Relaxed crystal structures

MgGa2Te2Se2 (C2), relaxed in r2SCAN+rVV10:
{"group": "C2", "cell": {"a": 8.616, "b": 11.135, "c": 5.902, "beta": 135.18}, "sites": [["Mg", "2a", 0, 0, 0], ["Ga", "2a", 0, 0.5105, 0], ["Ga", "2b", 0, 0.2708, 0.5], ["Te", "4c", 0.2234, 0.6514, 0.9623], ["Se", "4c", 0.2292, 0.379, 0.4675]]}

MgGa2TeSe3 (P1), relaxed in r2SCAN+rVV10:
{"group": "P1", "cell": {"a": 5.793, "b": 5.901, "c": 6.934, "alpha": 63.25, "beta": 65.05, "gamma": 88.91}, "sites": [["Mg", "1a", 0, 0, 0], ["Ga", "1a", 0.472, 0.4758, 0.0125], ["Ga", "1a", 0.2161, 0.7384, 0.5207], ["Te", "1a", 0.5948, 0.5635, 0.2963], ["Se", "1a", 0.0963, 0.1181, 0.2784], ["Se", "1a", 0.3762, 0.8545, 0.7434], ["Se", "1a", 0.8446, 0.3811, 0.7467]]}

Ga2Te2Se (Cc), relaxed in r2SCAN+rVV10:
{"group": "Cc", "cell": {"a": 7.047, "b": 12.314, "c": 7.147, "beta": 108.81}, "sites": [["Ga", "4a", 0.0511, 0.4101, 0.0087], ["Ga", "4a", 0, 0.7546, 0], ["Se", "4a", 0.403, 0.4113, 0.1368], ["Te", "4a", 0.3693, 0.0746, 0.1209], ["Te", "4a", 0.3953, 0.7311, 0.1108]]}

MgGaAlTe2Se2 (C2), relaxed in r2SCAN+rVV10:
{"group": "C2", "cell": {"a": 8.635, "b": 11.148, "c": 5.921, "beta": 135.31}, "sites": [["Mg", "2a", 0, 0, 0], ["Al", "2a", 0, 0.5062, 0], ["Ga", "2b", 0, 0.2688, 0.5], ["Te", "4c", 0.2235, 0.6487, 0.9652], ["Se", "4c", 0.2277, 0.3793, 0.4679]]}

ZnGaAlTeSe3 (P1), relaxed in r2SCAN+rVV10:
{"group": "P1", "cell": {"a": 5.647, "b": 5.669, "c": 6.891, "alpha": 64.38, "beta": 65.74, "gamma": 88.93}, "sites": [["Zn", "1a", 0, 0, 0], ["Al", "1a", 0.4826, 0.4834, -0.002], ["Ga", "1a", 0.2254, 0.7459, 0.5128], ["Te", "1a", 0.6193, 0.5783, 0.2797], ["Se", "1a", 0.1018, 0.1274, 0.2609], ["Se", "1a", 0.3772, 0.8735, 0.7432], ["Se", "1a", 0.8568, 0.3708, 0.7441]]}

MgZnGa2Al2Te2Se6 (C2), relaxed in r2SCAN+rVV10:
{"group": "C2", "cell": {"a": 8.165, "b": 11.041, "c": 8.082, "beta": 90.8}, "sites": [["Mg", "2a", 0, 0, 0], ["Zn", "2b", 0, 0.5313, 0.5], ["Al", "2a", 0, 0.5178, 0], ["Al", "2b", 0, 0.024, 0.5], ["Ga", "4c", 0.2437, 0.2764, 0.2636], ["Te", "4c", 0.2482, 0.664, 0.0192], ["Se", "4c", 0.7409, 0.6518, 0.5097], ["Se", "4c", 0.0052, 0.3981, 0.748], ["Se", "4c", 0.5014, 0.385, 0.2736]]}

LiGa3Al2Te2Se6 (C2), relaxed in r2SCAN+rVV10:
{"group": "C2", "cell": {"a": 8.167, "b": 11.108, "c": 7.923, "beta": 89.1}, "sites": [["Ga", "2a", 0, 0, 0], ["Li", "2b", 0, 0.5144, 0.5], ["Al", "2a", 0, 0.4832, 0], ["Al", "2b", 0, 0.0206, 0.5], ["Ga", "4c", 0.2325, 0.2612, 0.2598], ["Te", "4c", 0.243, 0.6394, 0.0262], ["Se", "4c", 0.7417, 0.6375, 0.5041], ["Se", "4c", 0.0136, 0.374, 0.7468], ["Se", "4c", 0.4965, 0.3766, 0.2593]]}

LiGa2Al3Te2Se6 (C2), relaxed in r2SCAN+rVV10:
{"group": "C2", "cell": {"a": 8.177, "b": 11.113, "c": 7.927, "beta": 89.19}, "sites": [["Al", "2a", 0, 0, 0], ["Li", "2b", 0, 0.5185, 0.5], ["Al", "2a", 0, 0.4876, 0], ["Al", "2b", 0, 0.0246, 0.5], ["Ga", "4c", 0.2308, 0.2642, 0.2606], ["Te", "4c", 0.245, 0.6419, 0.0244], ["Se", "4c", 0.7414, 0.6413, 0.5052], ["Se", "4c", 0.0138, 0.3784, 0.7468], ["Se", "4c", 0.4945, 0.3809, 0.259]]}

MgZnGa2Al2Te2Se6 (P1), relaxed in r2SCAN+rVV10:
{"group": "P1", "cell": {"a": 8.198, "b": 8.05, "c": 6.924, "alpha": 88.83, "beta": 53.17, "gamma": 89.42}, "sites": [["Mg", "1a", 0, 0, 0], ["Zn", "1a", 0.4868, 0.5015, 0.012], ["Al", "1a", 0.4714, 0.0024, 0.0137], ["Al", "1a", 0.9722, 0.5011, 1.0042], ["Ga", "1a", 0.4768, 0.2655, 0.5219], ["Ga", "1a", 0.9733, 0.7574, 0.5224], ["Te", "1a", 0.5804, 0.9853, 0.2977], ["Te", "1a", 0.0861, 0.4822, 0.2851], ["Se", "1a", 0.1055, 0.011, 0.2806], ["Se", "1a", 0.6057, 0.5134, 0.2673], ["Se", "1a", 0.6086, 0.2494, 0.7579], ["Se", "1a", 0.1167, 0.739, 0.7425], ["Se", "1a", 0.6031, 0.7599, 0.7601], ["Se", "1a", 0.1095, 0.267, 0.7445]]}

MgZnGa2Al2Te2Se6 (P2), relaxed in r2SCAN+rVV10:
{"group": "P2", "cell": {"a": 5.758, "b": 10.963, "c": 5.773, "beta": 89.01}, "sites": [["Mg", "1a", 0, 0, 0], ["Al", "1d", 0.5, -0.0022, 0.5], ["Al", "1c", 0.5, 0.2408, 0], ["Ga", "1a", 0, 0.4784, 0], ["Zn", "1d", 0.5, 0.4757, 0.5], ["Ga", "1b", 0, 0.7497, 0.5], ["Te", "2e", 0.2716, 0.6236, 0.2264], ["Se", "2e", 0.7603, 0.3483, 0.249], ["Se", "2e", 0.7388, 0.1269, 0.7338], ["Se", "2e", 0.2625, 0.8671, 0.7389]]}

MgZnGa2Al2Te2Se6 (Cmm2), relaxed in r2SCAN+rVV10:
{"group": "Cmm2", "cell": {"a": 7.838, "b": 7.945, "c": 11.608}, "sites": [["Zn", "2a", 0, 0, 0], ["Mg", "2b", 0, 0.5, 0.5132], ["Ga", "4c", 0.25, 0.25, 0.2687], ["Al", "4c", 0.25, 0.25, 0.762], ["Te", "4d", 0.2739, 0, 0.126], ["Se", "4e", 0, 0.2292, 0.3937], ["Se", "4d", 0.2342, 0, 0.6424], ["Se", "4e", 0, 0.261, 0.8846]]}

MgGa2Te2Se2 (P-3m1), relaxed in r2SCAN+rVV10:
{"group": "P-3m1", "cell": {"a": 4.088, "c": 13.331}, "sites": [["Mg", "1a", 0, 0, 0], ["Se", "2d", "1/3", "2/3", 0.1008], ["Ga", "2d", "1/3", "2/3", 0.2746], ["Te", "2d", "2/3", "1/3", 0.3668]]}

MgZnGa2Al2Te2Se6 (P-3m1), relaxed in r2SCAN+rVV10:
{"group": "P-3m1", "cell": {"a": 3.962, "c": 26.169}, "sites": [["Mg", "1a", 0, 0, 0], ["Zn", "1b", 0, 0, 0.5], ["Se", "2d", "1/3", "2/3", 0.0537], ["Al", "2d", "1/3", "2/3", 0.1411], ["Se", "2d", "2/3", "1/3", 0.1798], ["Te", "2d", "1/3", "2/3", 0.3123], ["Ga", "2d", "2/3", "1/3", 0.3614], ["Se", "2d", "2/3", "1/3", 0.4501]]}

MgZnGa2Al2Te2Se6 (P3m1), relaxed in r2SCAN+rVV10:
{"group": "P3m1", "cell": {"a": 3.953, "c": 26.071}, "sites": [["Mg", "1a", 0, 0, 0], ["Se", "1b", "1/3", "2/3", 0.0562], ["Al", "1b", "1/3", "2/3", 0.1432], ["Se", "1c", "2/3", "1/3", 0.1834], ["Te", "1b", "1/3", "2/3", 0.3129], ["Ga", "1c", "2/3", "1/3", 0.3618], ["Se", "1c", "2/3", "1/3", 0.4522], ["Al", "1a", 0, 0, 0.5084], ["Se", "1b", "1/3", "2/3", 0.5534], ["Zn", "1b", "1/3", "2/3", 0.658], ["Se", "1c", "2/3", "1/3", 0.6817], ["Te", "1b", "1/3", "2/3", 0.8107], ["Ga", "1c", "2/3", "1/3", 0.8595], ["Se", "1c", "2/3", "1/3", 0.9489]]}
